Relaxed surfaces of La5Sn2Bi2 (Cmce)

Miller indices refer to the conventional cell with roughly a = 16.2 Å, b = 8.5 Å, c = 8.6 Å. A slab's termination, or an adsorbate's site, needn't be the most stable one. Unless it was free, the lattice is the bulk crystal's, which may come from another functional.

A (100) slab (8 Bi, 20 La and 8 Sn atoms), relaxed in PBEsol:
36
Lattice="8.5105 0 0 0 8.5617 0 0 0 30.3694" pbc="T T F"
Bi 4.255 0 7.876
Bi 0 4.281 7.876
La 1.503 1.514 8.954
La 5.758 2.767 8.954
La 2.753 5.795 8.954
La 7.008 7.048 8.954
Sn 7.432 1.092 11.1
Sn 3.177 3.189 11.1
Sn 5.334 5.373 11.1
Sn 1.079 7.47 11.1
La 4.255 0 11.181
La 0 4.281 11.181
La 1.475 1.466 13.304
La 5.731 2.815 13.304
La 2.78 5.747 13.304
La 7.035 7.096 13.304
Bi 4.255 0 14.486
Bi 0 4.281 14.486
Bi 0 0 15.884
Bi 4.255 4.281 15.884
La 5.731 1.466 17.066
La 1.475 2.815 17.066
La 7.035 5.747 17.066
La 2.78 7.096 17.066
La 0 0 19.188
La 4.255 4.281 19.188
Sn 3.177 1.092 19.269
Sn 7.432 3.189 19.269
Sn 1.079 5.373 19.269
Sn 5.334 7.47 19.269
La 5.758 1.514 21.416
La 1.503 2.767 21.416
La 7.008 5.795 21.416
La 2.753 7.048 21.416
Bi 0 0 22.493
Bi 4.255 4.281 22.493
